Relaxed surfaces of Ba2TiO4 (P21/c)

Miller indices refer to the conventional cell with roughly a = 6.1 Å, b = 7.7 Å, c = 11.9 Å, beta = 117.8°. A slab's termination, or an adsorbate's site, needn't be the most stable one. Unless it was free, the lattice is the bulk crystal's, which may come from another functional.

A (10-1) slab with F added as an adsorbate (16 Ba, 1 F, 32 O and 8 Ti atoms, net moment 1 μB), relaxed in r2SCAN with the first 40 atoms held:
57
Lattice="7.6821 0 0 0 10.5571 0 0 0 28.0094" pbc="T T F"
O 2.899 3.657 6.812
O 6.881 1.496 6.92
Ba 5.558 3.677 7.125
O 4.066 0.397 7.528
O 0.101 4.774 7.728
Ba 1.775 1.502 7.826
Ti 1.936 4.702 7.924
Ti 5.769 0.72 8.109
O 2.461 6.418 8.128
Ba 3.872 8.536 8.463
Ba 7.652 7.361 8.596
O 6.368 9.692 8.758
O 5.66 2.041 9.389
O 2.226 3.88 9.538
O 1.746 8.698 9.95
O 5.29 7.092 9.965
O 1.513 1.047 10.594
Ba 7.6 3.325 10.85
O 0.064 6.051 10.905
Ba 2.676 6.117 11.003
Ti 2.11 9.99 11.182
Ba 3.85 2.427 11.327
Ti 6.047 6.37 11.435
Ba 6.456 9.919 11.376
O 3.895 10.088 11.389
O 5.162 4.825 11.826
O 6.371 1.685 12.713
O 1.815 3.777 12.705
O 5.867 7.568 12.804
O 1.311 9.66 12.796
O 2.52 6.52 13.683
O 3.787 1.256 14.12
Ba 1.226 1.426 14.133
Ti 1.635 4.975 14.075
Ba 3.832 8.918 14.182
Ti 5.572 1.355 14.327
Ba 5.006 5.228 14.507
O 7.619 5.294 14.605
Ba 0.083 8.02 14.66
O 6.169 10.298 14.916
O 2.426 4.213 15.499
O 5.928 2.6 15.615
O 5.304 7.484 15.847
O 2.089 9.322 16.178
O 1.292 1.558 16.841
Ba 0.113 4.021 16.972
Ba 3.773 3.08 17.306
Ti 2.087 0.072 17.432
O 5.412 5.068 17.424
O 7.626 7.082 17.422
Ti 5.815 6.83 17.462
Ba 6.045 10.038 17.584
O 3.743 0.516 17.974
Ba 2.354 7.292 18.325
F 2.107 4.758 18.545
O 4.914 7.896 18.605
O 0.987 9.688 18.654

A (10-1) slab with F added as an adsorbate (16 Ba, 1 F, 32 O and 8 Ti atoms, net moment 1 μB), relaxed in r2SCAN with the first 40 atoms held:
57
Lattice="7.6821 0 0 0 10.5571 0 0 0 28.0094" pbc="T T F"
O 2.899 3.657 6.812
O 6.881 1.496 6.92
Ba 5.558 3.677 7.125
O 4.066 0.397 7.528
O 0.101 4.774 7.728
Ba 1.775 1.502 7.826
Ti 1.936 4.702 7.924
Ti 5.769 0.72 8.109
O 2.461 6.418 8.128
Ba 3.872 8.536 8.463
Ba 7.652 7.361 8.596
O 6.368 9.692 8.758
O 5.66 2.041 9.389
O 2.226 3.88 9.538
O 1.746 8.698 9.95
O 5.29 7.092 9.965
O 1.513 1.047 10.594
Ba 7.6 3.325 10.85
O 0.064 6.051 10.905
Ba 2.676 6.117 11.003
Ti 2.11 9.99 11.182
Ba 3.85 2.427 11.327
Ti 6.047 6.37 11.435
Ba 6.456 9.919 11.376
O 3.895 10.088 11.389
O 5.162 4.825 11.826
O 6.371 1.685 12.713
O 1.815 3.777 12.705
O 5.867 7.568 12.804
O 1.311 9.66 12.796
O 2.52 6.52 13.683
O 3.787 1.256 14.12
Ba 1.226 1.426 14.133
Ti 1.635 4.975 14.075
Ba 3.832 8.918 14.182
Ti 5.572 1.355 14.327
Ba 5.006 5.228 14.507
O 7.619 5.294 14.605
Ba 0.083 8.02 14.66
O 6.169 10.298 14.916
O 5.898 2.718 15.486
O 2.407 4.225 15.538
O 5.466 7.56 16.09
O 2.059 9.105 16.083
O 1.269 1.438 16.758
Ba 7.661 3.787 17.004
Ba 3.885 2.792 17.176
Ti 2.06 10.465 17.34
O 5.153 5.091 17.416
Ti 5.893 6.684 17.607
O 7.674 6.453 17.745
O 3.768 0.27 17.764
Ba 6.278 10.331 17.751
Ba 2.262 7.458 18.16
F 6.151 2.198 18.432
O 1.114 9.625 18.622
O 4.986 7.901 18.756

A (10-1) slab (16 Ba, 32 O and 8 Ti atoms), relaxed in r2SCAN with the first 40 atoms held:
56
Lattice="7.6821 0 0 0 10.5571 0 0 0 28.0094" pbc="T T F"
O 2.899 3.657 6.812
O 6.881 1.496 6.92
Ba 5.558 3.677 7.125
O 4.066 0.397 7.528
O 0.101 4.774 7.728
Ba 1.775 1.502 7.826
Ti 1.936 4.702 7.924
Ti 5.769 0.72 8.109
O 2.461 6.418 8.128
Ba 3.872 8.536 8.463
Ba 7.652 7.361 8.596
O 6.368 9.692 8.758
O 5.66 2.041 9.389
O 2.226 3.88 9.538
O 1.746 8.698 9.95
O 5.29 7.092 9.965
O 1.513 1.047 10.594
Ba 7.6 3.325 10.85
O 0.064 6.051 10.905
Ba 2.676 6.117 11.003
Ti 2.11 9.99 11.182
Ba 3.85 2.427 11.327
Ti 6.047 6.37 11.435
Ba 6.456 9.919 11.376
O 3.895 10.088 11.389
O 5.162 4.825 11.826
O 6.371 1.685 12.713
O 1.815 3.777 12.705
O 5.867 7.568 12.804
O 1.311 9.66 12.796
O 2.52 6.52 13.683
O 3.787 1.256 14.12
Ba 1.226 1.426 14.133
Ti 1.635 4.975 14.075
Ba 3.832 8.918 14.182
Ti 5.572 1.355 14.327
Ba 5.006 5.228 14.507
O 7.619 5.294 14.605
Ba 0.083 8.02 14.66
O 6.169 10.298 14.916
O 2.391 4.251 15.545
O 5.935 2.649 15.558
O 5.457 7.464 15.97
O 2.025 9.298 16.121
O 1.317 1.65 16.749
Ba 0.03 3.982 16.913
Ba 3.81 2.808 17.048
Ti 1.916 0.065 17.398
O 5.221 4.925 17.381
Ti 5.746 6.641 17.584
Ba 5.908 9.839 17.688
O 7.58 6.568 17.782
O 3.618 0.391 17.979
Ba 2.123 7.665 18.389
O 0.803 9.847 18.588
O 4.782 7.685 18.697

A (10-1) slab (16 Ba, 32 O and 8 Ti atoms), relaxed in HSE06+D4 with the first 40 atoms held:
56
Lattice="7.6821 0 0 0 10.5571 0 0 0 28.0094" pbc="T T F"
O 2.899 3.657 6.812
O 6.881 1.496 6.92
Ba 5.558 3.677 7.125
O 4.066 0.397 7.528
O 0.101 4.774 7.728
Ba 1.775 1.502 7.826
Ti 1.936 4.702 7.924
Ti 5.769 0.72 8.109
O 2.461 6.418 8.128
Ba 3.872 8.536 8.463
Ba 7.652 7.361 8.596
O 6.368 9.692 8.758
O 5.66 2.041 9.389
O 2.226 3.88 9.538
O 1.746 8.698 9.95
O 5.29 7.092 9.965
O 1.513 1.047 10.594
Ba 7.6 3.325 10.85
O 0.064 6.051 10.905
Ba 2.676 6.117 11.003
Ti 2.11 9.99 11.182
Ba 3.85 2.427 11.327
Ti 6.047 6.37 11.435
Ba 6.456 9.919 11.376
O 3.895 10.088 11.389
O 5.162 4.825 11.826
O 6.371 1.685 12.713
O 1.815 3.777 12.705
O 5.867 7.568 12.804
O 1.311 9.66 12.796
O 2.52 6.52 13.683
O 3.787 1.256 14.12
Ba 1.226 1.426 14.133
Ti 1.635 4.975 14.075
Ba 3.832 8.918 14.182
Ti 5.572 1.355 14.327
Ba 5.006 5.228 14.507
O 7.619 5.294 14.605
Ba 0.083 8.02 14.66
O 6.169 10.298 14.916
O 5.924 2.642 15.545
O 2.378 4.259 15.537
O 5.489 7.451 15.966
O 2.039 9.287 16.113
O 1.316 1.636 16.716
Ba 0.016 3.972 16.881
Ba 3.798 2.807 17.01
O 5.211 4.92 17.339
Ti 1.914 0.061 17.367
Ti 5.741 6.621 17.569
Ba 5.871 9.826 17.658
O 7.562 6.526 17.804
O 3.608 0.402 17.937
Ba 2.089 7.648 18.334
O 0.8 9.839 18.536
O 4.756 7.664 18.65

A (10-1) slab with F added as an adsorbate (16 Ba, 1 F, 32 O and 8 Ti atoms, net moment 1 μB), relaxed in HSE06+D4 with the first 40 atoms held:
57
Lattice="7.6821 0 0 0 10.5571 0 0 0 28.0094" pbc="T T F"
O 2.899 3.657 6.812
O 6.881 1.496 6.92
Ba 5.558 3.677 7.125
O 4.066 0.397 7.528
O 0.101 4.774 7.728
Ba 1.775 1.502 7.826
Ti 1.936 4.702 7.924
Ti 5.769 0.72 8.109
O 2.461 6.418 8.128
Ba 3.872 8.536 8.463
Ba 7.652 7.361 8.596
O 6.368 9.692 8.758
O 5.66 2.041 9.389
O 2.226 3.88 9.538
O 1.746 8.698 9.95
O 5.29 7.092 9.965
O 1.513 1.047 10.594
Ba 7.6 3.325 10.85
O 0.064 6.051 10.905
Ba 2.676 6.117 11.003
Ti 2.11 9.99 11.182
Ba 3.85 2.427 11.327
Ti 6.047 6.37 11.435
Ba 6.456 9.919 11.376
O 3.895 10.088 11.389
O 5.162 4.825 11.826
O 6.371 1.685 12.713
O 1.815 3.777 12.705
O 5.867 7.568 12.804
O 1.311 9.66 12.796
O 2.52 6.52 13.683
O 3.787 1.256 14.12
Ba 1.226 1.426 14.133
Ti 1.635 4.975 14.075
Ba 3.832 8.918 14.182
Ti 5.572 1.355 14.327
Ba 5.006 5.228 14.507
O 7.619 5.294 14.605
Ba 0.083 8.02 14.66
O 6.169 10.298 14.916
O 2.422 4.234 15.494
O 5.929 2.594 15.599
O 5.313 7.472 15.812
O 2.087 9.33 16.213
O 1.314 1.561 16.811
Ba 0.099 4.029 16.938
Ba 3.782 3.105 17.27
Ti 2.115 0.102 17.401
O 5.414 5.071 17.385
Ti 5.818 6.828 17.424
O 7.614 7.074 17.403
Ba 5.982 10.017 17.547
O 3.75 0.556 17.927
Ba 2.342 7.247 18.25
F 2.095 4.741 18.532
O 4.885 7.892 18.532
O 0.997 9.718 18.678
